Relaxed point defects in Ag2CNSClO4 (C2/c)

Each is one defect in a periodic cell, named by the atoms that it adds and removes. Nearby atoms may have rearranged, and its site needn't be the most stable one. Unless it was free, the lattice is the bulk crystal's, which may come from another functional.

One interstitial Cu atom (Ag24C12Cl12CuN12O48S12, charge -1), loosely relaxed in r2SCAN:
121
Lattice="-7.6047 7.1507 0.0504 -7.6047 -7.1507 0.0504 -6.2969 0 17.0568" pbc="T T T"
N -2.306 -1.174 0.077
Ag -4.359 -1.141 0.085
N -9.316 -3.701 0.207
Ag -11.46 1.198 0.197
Ag -3.93 3.612 0.192
N -9.271 1.24 0.275
Cu -7.149 5.448 0.917
C -8.556 -3.838 1.102
C -8.544 1.233 1.204
O -4.303 -3.515 1.472
O -4.294 1.394 1.494
O -11.36 -1.09 1.563
Ag -14.168 0.817 1.87
S -7.501 -3.993 2.347
Ag -6.511 -1.584 2.296
S -7.499 1.142 2.469
O -9.324 -1.377 2.739
Ag -6.948 3.482 2.719
Cl -10.76 -1.559 2.794
O -4.194 -0.539 2.845
Cl -3.903 0.883 2.787
Cl -11.369 3.312 2.827
O -11.059 -2.973 2.947
O -2.479 1.067 2.995
O -11.325 1.866 2.973
O -10.037 3.847 2.967
S -14.372 -1.27 3.055
O -4.638 1.571 3.828
O -12.249 3.867 3.844
O -11.273 -0.816 3.921
Ag -8.884 5.936 4.143
Ag -9.116 -4.1 4.34
Ag -9.169 1.053 4.351
O -6.411 -0.92 4.691
O -13.663 1.509 4.973
O -6.024 3.815 5.173
O -7.124 -2.958 5.655
Cl -7.125 -1.512 5.801
O -8.485 -1.033 5.845
O -8.286 3.474 5.791
O -15.822 1.179 5.887
O -6.728 1.715 6.002
S -10.67 5.912 5.95
Cl -14.401 0.965 6.075
Cl -6.913 3.168 6.102
O -14.166 -0.477 6.18
S -10.782 -3.724 6.255
Ag -11.826 -1.362 6.35
Ag -4.286 0.98 6.301
S -10.83 1.177 6.276
Ag -11.857 3.563 6.307
O -6.439 -1.163 7.034
O -13.964 1.57 7.315
C -9.766 5.927 7.327
C -9.773 -3.656 7.54
O -6.595 3.576 7.451
C -9.834 1.176 7.573
N -16.729 -1.225 8.367
N -9.057 -3.59 8.478
Ag -6.846 -3.456 8.522
N -9.127 1.148 8.519
Ag -14.518 -1.254 8.605
Ag -6.931 1.012 8.556
N -12.233 3.749 8.641
N -4.727 1.067 8.664
N -12.298 -1.201 8.752
C -11.548 3.723 9.601
C -11.62 -5.995 9.651
C -11.622 -1.162 9.717
O -7.392 -1.329 9.958
O -14.988 0.948 10.007
O -7.382 3.356 10.037
Ag -17.081 -1.026 10.729
Ag -9.519 -3.413 10.763
Ag -9.57 1.323 10.818
S -10.612 -5.884 10.943
S -10.58 3.708 10.928
S -10.66 -1.109 11.05
Cl -6.892 -0.878 11.24
O -14.644 2.939 11.229
O -14.727 -1.812 11.349
O -7.044 0.57 11.319
Cl -14.502 1.481 11.257
Cl -14.55 -3.267 11.351
O -5.497 -1.213 11.378
O -13.105 1.159 11.438
O -13.146 -3.543 11.561
O -7.67 -1.498 12.293
O -15.286 0.948 12.346
O -15.344 -3.842 12.412
Ag -12.288 3.779 12.725
Ag -12.29 -5.677 12.772
Ag -12.385 -0.995 12.889
O -9.357 -3.855 13.242
O -17.042 -1.469 13.344
O -9.366 0.911 13.329
O -11.547 -3.526 14.102
O -11.588 1.146 14.12
O -11.635 6.051 14.085
O -10.099 2.98 14.222
Cl -10.141 -3.239 14.3
O -9.96 -1.796 14.253
O -17.628 0.614 14.317
Cl -10.208 1.524 14.339
Cl -17.839 -0.832 14.369
S -14.056 -5.751 14.548
S -13.972 3.568 14.533
S -14.208 -1.071 14.624
Ag -7.427 -1.031 14.716
Ag -15.343 -3.399 14.962
Ag -15.27 1.389 14.991
O -9.779 1.124 15.648
O -17.301 3.403 15.621
O -17.438 -1.311 15.67
C -12.991 -5.781 15.79
C -12.962 3.735 15.808
C -13.34 -1.135 16.009
N -19.853 1.346 16.755
N -12.33 4 16.775
N -12.741 -1.178 17.027
C -15.046 5.837 17.054

One interstitial Cu atom (Ag24C12Cl12CuN12O48S12, atomic moments summing to 0.8 μB), loosely relaxed in r2SCAN:
121
Lattice="-7.6047 7.1507 0.0504 -7.6047 -7.1507 0.0504 -6.2969 0 17.0568" pbc="T T T"
N -2.165 -1.167 0.069
Ag -4.24 -1.084 0.066
Ag -11.37 1.204 0.099
Ag -3.843 3.543 0.073
C -8.612 5.797 0.072
N -9.233 -3.663 0.215
N -9.188 1.285 0.244
Cu -6.984 5.176 0.823
C -8.511 -3.735 1.146
C -8.48 1.275 1.187
O -4.271 -3.442 1.44
O -11.691 -1.067 1.511
O -4.297 1.421 1.477
Ag -13.879 0.981 2.221
Ag -6.505 -1.432 2.299
S -7.5 -3.813 2.436
S -7.467 1.172 2.478
O -11.229 -2.963 2.834
Cl -11.103 -1.515 2.763
O -9.703 -1.149 2.805
O -4.119 -0.502 2.837
Cl -3.882 0.936 2.774
Cl -11.39 3.289 2.783
Ag -6.721 3.517 2.836
S -14.804 -1.214 2.864
O -11.481 1.829 2.871
O -2.469 1.174 2.98
O -10.009 3.676 2.964
O -4.646 1.597 3.813
O -12.212 3.877 3.821
O -11.801 -0.915 3.874
Ag -9.224 5.873 4.154
Ag -9.158 -3.944 4.342
Ag -9.175 0.982 4.319
O -6.33 -0.885 4.743
O -13.684 1.51 4.904
O -6.066 3.874 5.126
O -6.975 -2.952 5.704
O -15.885 1.122 5.688
Cl -7.074 -1.502 5.822
O -8.464 -1.114 5.764
O -8.332 3.556 5.755
Cl -14.477 0.905 5.947
O -14.228 -0.533 5.992
O -6.793 1.774 5.951
Cl -6.968 3.223 6.067
S -10.829 5.881 6.058
S -10.812 -3.712 6.241
S -10.84 1.127 6.194
Ag -11.977 3.469 6.321
Ag -11.851 -1.349 6.428
Ag -4.34 1.017 6.352
O -6.492 -1.103 7.087
O -14.109 1.467 7.227
O -6.62 3.634 7.402
C -9.82 5.924 7.36
C -9.783 -3.653 7.517
C -9.84 1.148 7.496
N -9.06 -3.6 8.448
N -16.72 -1.205 8.355
N -9.137 1.147 8.443
Ag -14.529 -1.191 8.599
Ag -6.95 1.065 8.586
Ag -14.47 3.637 8.595
N -4.753 1.123 8.712
N -12.272 3.659 8.665
N -12.326 -1.173 8.776
C -11.546 3.664 9.594
C -11.63 -5.96 9.688
C -11.624 -1.147 9.724
O -7.343 -1.329 9.971
O -14.941 0.984 10.01
O -7.305 3.343 10.05
Ag -17.06 -1.022 10.739
Ag -9.502 -3.428 10.761
Ag -9.518 1.296 10.785
S -10.519 3.683 10.876
S -10.6 -5.879 10.966
S -10.626 -1.11 11.031
Cl -6.869 -0.886 11.264
Cl -14.487 1.489 11.283
O -14.638 2.945 11.289
Cl -14.51 -3.272 11.374
O -14.705 -1.821 11.367
O -7.029 0.561 11.356
O -13.092 1.173 11.488
O -13.079 5.937 11.479
O -13.108 -3.533 11.623
O -7.663 -1.52 12.3
O -15.289 0.921 12.344
O -15.318 -3.858 12.422
Ag -12.206 3.796 12.691
Ag -12.261 -5.685 12.833
Ag -12.337 -1.004 12.878
O -9.346 -3.864 13.273
O -9.331 0.896 13.343
O -17.014 -1.49 13.36
O -11.601 5.986 14.136
O -11.503 -3.543 14.204
O -11.545 1.128 14.159
O -10.058 2.964 14.243
O -9.918 -1.806 14.305
O -17.621 0.58 14.345
Cl -10.094 -3.255 14.355
Cl -17.806 -0.872 14.398
Cl -10.166 1.509 14.356
S -13.943 3.542 14.461
S -14.141 -1.093 14.634
S -13.977 -5.801 14.66
Ag -7.488 -0.995 14.698
Ag -15.221 1.336 14.937
Ag -15.23 -3.435 14.953
O -17.378 -1.344 15.695
O -9.714 1.113 15.667
O -17.206 3.393 15.664
C -12.948 3.695 15.731
C -12.952 -5.87 15.939
C -13.252 -1.118 16.008
N -12.287 3.919 16.697
N -19.835 1.23 16.921
N -12.636 -1.132 17.015

One interstitial Na atom (Ag24C12Cl12N12NaO48S12, charge +1), loosely relaxed in r2SCAN:
121
Lattice="-7.6047 7.1507 0.0504 -7.6047 -7.1507 0.0504 -6.2969 0 17.0568" pbc="T T T"
N -9.197 -3.522 0.14
N -1.639 -1.174 0.146
N -9.158 1.078 0.218
Ag -5.547 -3.45 0.323
C -8.495 -3.54 1.088
C -8.45 1.035 1.161
C -8.6 5.793 1.17
O -4.15 1.389 1.437
O -11.974 -0.941 1.549
O -11.148 3.848 1.688
Ag -6.367 3.319 2.188
S -7.497 -3.597 2.399
Ag -6.387 -1.357 2.503
S -7.438 1.007 2.454
S -7.677 5.528 2.493
Na -13.573 0.679 2.643
O -11.58 -2.94 2.749
O -4.013 -0.581 2.731
Cl -3.766 0.864 2.731
Cl -11.429 -1.492 2.781
O -11.57 1.78 2.758
O -10.037 -1.164 2.912
O -2.36 1.091 2.971
Cl -11.198 3.17 2.971
O -9.893 3.206 3.576
O -4.563 1.482 3.765
O -12.178 3.806 3.82
O -12.191 -0.949 3.891
Ag -9.126 -3.866 4.303
Ag -9 0.897 4.449
Ag -9.208 5.677 4.443
O -13.927 1.437 4.805
O -6.236 3.855 4.833
O -6.136 -0.88 4.962
O -8.384 -1.253 5.622
O -8.454 -5.944 5.743
O -6.827 -3.018 5.735
Cl -7 -1.58 5.898
O -14.535 -0.604 5.85
Cl -14.664 0.85 5.906
O -6.832 1.798 5.858
Cl -6.953 3.261 5.938
O -8.348 3.614 5.882
S -10.856 -3.698 6.128
S -10.856 1.029 6.195
S -10.918 5.83 6.25
Ag -11.984 -1.382 6.446
Ag -4.354 1.048 6.352
Ag -11.969 3.358 6.464
O -13.977 -3.453 7.239
O -6.639 -1.207 7.242
O -14.116 1.314 7.155
C -9.847 -3.662 7.425
C -9.865 1.071 7.504
C -9.873 5.867 7.519
N -9.142 -3.64 8.37
N -9.149 1.097 8.441
N -16.743 -1.258 8.491
Ag -14.552 -1.254 8.616
Ag -6.959 1.113 8.574
Ag -14.567 3.52 8.645
N -4.769 1.154 8.694
N -12.362 -1.198 8.764
N -12.378 3.521 8.779
C -11.656 -5.957 9.679
C -11.639 -1.186 9.697
C -11.658 3.563 9.713
O -7.376 -1.407 10.034
O -14.967 0.967 10.039
O -7.379 3.344 9.991
Ag -9.544 -3.487 10.732
Ag -17.176 -1.096 10.838
Ag -9.527 1.286 10.778
S -10.644 -5.902 10.974
S -10.62 -1.161 10.986
S -10.643 3.616 11.002
Cl -14.553 -3.311 11.324
Cl -6.91 -0.922 11.311
O -7.07 0.533 11.345
Cl -14.549 1.462 11.327
O -14.745 -1.862 11.363
O -14.736 2.913 11.358
O -13.151 -3.592 11.538
O -13.115 5.918 11.545
O -13.149 1.178 11.554
O -15.348 -3.925 12.371
O -7.697 -1.513 12.372
O -15.355 0.857 12.366
Ag -12.38 -5.754 12.787
Ag -12.382 -1.003 12.751
Ag -12.374 3.752 12.809
O -9.359 0.859 13.339
O -9.354 -3.92 13.375
O -16.999 -1.549 13.434
O -11.572 -3.54 14.14
O -11.548 1.085 14.222
O -10.079 2.939 14.229
O -11.6 5.93 14.189
O -9.96 -1.822 14.296
O -17.654 0.56 14.308
Cl -10.169 -3.26 14.363
Cl -17.816 -0.888 14.426
Cl -10.17 1.485 14.354
S -14.092 -1.065 14.599
S -14.009 -5.888 14.7
S -14.03 3.638 14.688
Ag -15.266 -3.409 14.821
Ag -7.469 -1.085 14.887
Ag -15.191 1.36 14.901
O -9.787 -3.723 15.693
O -9.659 1.129 15.667
O -17.37 -1.281 15.752
C -13.029 -1.194 15.828
C -12.965 -5.778 15.948
C -12.997 3.581 15.963
N -12.255 -1.31 16.718
N -19.817 1.484 16.911
N -12.262 3.547 16.886
Ag -10.11 -0.937 16.979
Ag -17.684 -3.562 17.067
Ag -17.634 1.056 17.074

One interstitial Na atom (Ag24C12Cl12N12NaO48S12, charge -1), loosely relaxed in r2SCAN:
121
Lattice="-7.6047 7.1507 0.0504 -7.6047 -7.1507 0.0504 -6.2969 0 17.0568" pbc="T T T"
Ag -3.867 -1.165 0.242
N -1.687 -1.129 0.246
Ag -3.778 3.478 0.16
N -9.221 -3.592 0.323
Ag -6.957 2.111 0.947
C -8.425 -3.618 1.193
C -8.511 5.929 1.181
O -4.164 -3.385 1.551
O -4.054 1.261 1.571
O -11.646 -0.963 1.665
Na -9.685 0.354 2.058
Ag -14.022 0.941 2.318
S -7.314 -3.669 2.402
S -7.418 5.778 2.377
Ag -6.854 -1.294 2.529
O -11.889 -3.067 2.735
Cl -3.421 0.879 2.821
O -9.639 -5.834 2.865
Cl -11.506 -1.701 2.914
O -3.468 -0.574 2.915
O -11.528 1.791 2.876
Cl -11.34 3.247 2.877
S -7.179 0.999 3.016
O -9.943 3.521 3.095
O -10.099 -1.62 3.307
O -12.312 -1.07 3.934
O -4.096 1.472 3.943
O -12.145 3.826 3.927
Ag -8.945 5.595 4.342
Ag -8.93 -3.777 4.359
Ag -8.824 1.179 4.696
O -13.763 1.466 4.841
O -6.156 3.772 4.905
O -5.969 -0.898 5.182
O -8.223 -1.253 5.836
O -15.925 1.253 5.785
O -14.429 -0.574 5.86
Cl -14.535 0.881 5.913
O -6.675 -3.024 5.96
O -8.228 3.654 6.042
Cl -6.841 -1.569 6.101
Cl -6.81 3.355 6.099
S -10.732 -3.682 6.16
S -10.758 1.077 6.184
S -10.687 5.841 6.202
O -6.654 1.9 6.268
Ag -11.867 -1.365 6.404
Ag -4.27 0.999 6.374
Ag -11.803 3.431 6.394
O -14.004 1.323 7.187
O -13.829 -3.161 7.313
C -9.803 -3.64 7.505
O -6.493 -1.203 7.46
C -9.738 5.916 7.535
C -9.846 1.084 7.555
N -9.14 -3.632 8.483
N -9.177 1.075 8.527
N -16.672 -1.168 8.554
Ag -14.465 -1.086 8.626
Ag -6.929 1.093 8.628
Ag -14.536 3.497 8.61
N -12.247 -1.064 8.72
N -4.68 1.184 8.713
N -12.321 3.542 8.716
C -11.607 -5.923 9.728
C -11.592 -1.107 9.7
C -11.612 3.615 9.657
O -7.459 3.343 9.934
O -15.03 1.091 9.99
O -7.528 -1.435 10.054
Ag -9.552 -3.446 10.773
Ag -9.625 1.319 10.811
Ag -17.139 -1.004 10.852
S -10.608 3.693 10.953
S -10.658 -5.856 11.07
S -10.673 -1.132 11.058
Cl -14.584 -3.3 11.246
O -14.706 -1.838 11.245
O -7.172 0.578 11.242
Cl -14.46 1.524 11.245
Cl -6.989 -0.876 11.268
O -13.073 1.158 11.333
O -14.593 2.971 11.342
O -13.19 -3.634 11.431
O -5.572 -1.151 11.356
O -15.377 -3.84 12.324
O -15.207 0.902 12.33
O -7.684 -1.414 12.408
Ag -12.441 -1.061 12.807
Ag -12.258 4.01 12.753
Ag -12.437 -5.742 12.854
O -9.283 -3.823 13.308
O -9.528 0.917 13.31
O -16.962 -1.44 13.37
O -11.533 -3.606 14.034
O -19.162 -0.942 14.113
O -11.737 1.268 14.095
O -10.076 -1.753 14.151
O -10.14 3.003 14.25
Cl -10.163 -3.205 14.278
Cl -10.341 1.556 14.323
Cl -17.746 -0.761 14.388
O -17.458 0.659 14.353
S -13.959 4.025 14.543
S -14.288 -5.789 14.575
S -14.084 -1.243 14.642
Ag -14.807 1.448 14.574
Ag -15.407 -3.395 15.002
Ag -7.813 -0.933 15.017
O -9.757 -3.575 15.606
O -9.93 1.093 15.627
O -17.416 -1.31 15.677
C -12.899 3.854 15.765
C -13.351 -5.833 15.913
C -12.999 -1.25 15.88
C -15.018 1.563 16.721
N -12.181 3.622 16.678
N -12.24 -1.228 16.778
N -12.689 -5.853 16.889
Ag -18.212 1.481 17.027
N -16.125 1.458 17.119

One interstitial Na atom (Ag24C12Cl12N12NaO48S12, atomic moments summing to 0.6 μB), loosely relaxed in r2SCAN:
121
Lattice="-7.6047 7.1507 0.0504 -7.6047 -7.1507 0.0504 -6.2969 0 17.0568" pbc="T T T"
Ag -4.017 -1.024 0.028
N -1.784 -1.219 0.162
N -9.161 1.042 0.239
N -9.29 -3.639 0.27
Ag -5.352 -3.467 0.255
C -8.601 -3.625 1.231
C -8.439 0.966 1.168
C -8.695 5.745 1.151
O -4.068 1.281 1.545
O -12.042 -0.991 1.558
O -10.805 3.637 1.724
Ag -6.162 -1.439 1.92
Ag -6.483 3.222 2.209
S -7.411 0.861 2.445
S -7.715 5.518 2.444
S -7.552 -3.596 2.487
Na -13.618 0.742 2.584
O -11.742 -2.993 2.788
Cl -11.552 -1.553 2.805
O -11.486 1.668 2.812
Cl -3.667 0.836 2.864
O -10.156 -1.263 2.983
O -3.818 -0.609 2.952
Cl -11.057 3.046 3.017
O -9.886 -5.975 3.15
O -12.087 3.764 3.736
O -9.832 3.063 3.794
O -12.331 -0.967 3.882
O -4.515 1.475 3.852
Ag -9.178 -3.785 4.355
Ag -9.002 0.724 4.417
Ag -9.18 5.592 4.433
O -13.993 1.397 4.782
O -6.148 -0.917 4.858
O -6.336 3.829 4.863
O -8.35 -1.351 5.633
O -6.706 -3.035 5.776
O -8.465 -5.916 5.857
Cl -6.932 -1.594 5.857
O -14.581 -0.595 5.913
Cl -14.678 0.866 5.938
O -6.9 1.791 5.928
Cl -6.994 3.254 6.011
O -8.381 3.626 6.053
S -10.887 -3.682 6.164
S -10.856 0.979 6.192
S -10.901 5.797 6.243
Ag -12.044 -1.38 6.44
Ag -4.375 1.008 6.351
Ag -11.921 3.324 6.437
O -14.049 1.352 7.139
O -6.563 -1.143 7.181
O -13.932 -3.467 7.272
C -9.868 -3.612 7.45
C -9.89 1.027 7.516
C -9.896 5.848 7.54
N -9.148 -3.572 8.383
N -16.781 -1.264 8.525
N -9.184 1.066 8.462
Ag -6.954 -3.573 8.554
Ag -14.582 -1.25 8.619
Ag -6.986 1.092 8.585
N -4.787 1.149 8.679
N -12.386 -1.161 8.777
N -12.367 3.541 8.78
C -11.683 -5.949 9.672
C -11.664 -1.141 9.709
C -11.659 3.574 9.722
O -14.977 1.043 9.932
O -7.41 -1.344 10.022
O -7.467 3.301 10.026
Ag -9.582 -3.443 10.702
Ag -17.196 -1.07 10.849
Ag -9.505 1.322 10.781
S -10.682 -5.878 10.972
S -10.652 -1.112 11.005
S -10.662 3.629 11.026
Cl -14.588 1.508 11.243
Cl -14.539 -3.307 11.304
O -14.706 -1.852 11.28
Cl -6.875 -0.913 11.294
O -14.77 2.959 11.298
O -13.127 -3.598 11.415
O -6.958 0.547 11.36
O -13.194 1.215 11.492
O -13.094 5.851 11.465
O -15.418 0.885 12.248
O -15.252 -3.852 12.431
O -7.657 -1.482 12.366
Ag -12.418 -0.962 12.741
Ag -12.403 -5.711 12.806
Ag -12.398 3.713 12.838
O -9.363 -3.863 13.239
O -9.213 0.929 13.274
O -17.017 -1.505 13.369
O -11.451 1.228 13.981
O -11.555 -3.515 14.084
O -11.615 5.937 14.151
Cl -10.146 -3.255 14.29
O -9.932 -1.817 14.31
O -17.672 0.564 14.329
Cl -10.07 1.533 14.274
O -9.896 2.98 14.267
Cl -17.827 -0.892 14.396
S -14.146 -1.01 14.531
S -14.069 3.646 14.697
S -14.001 -5.866 14.764
Ag -7.524 -1.044 14.935
Ag -15.281 1.381 14.85
Ag -15.039 -3.352 15.06
O -9.691 1.034 15.578
O -17.322 3.336 15.613
O -17.383 -1.345 15.699
C -13.104 -0.611 15.737
C -12.939 -5.856 16.002
C -13.031 3.537 15.966
N -12.364 -0.331 16.611
N -12.296 3.467 16.885
N -19.79 1.37 16.967
Ag -17.615 1.006 17.123
Ag -10.139 3.443 17.061
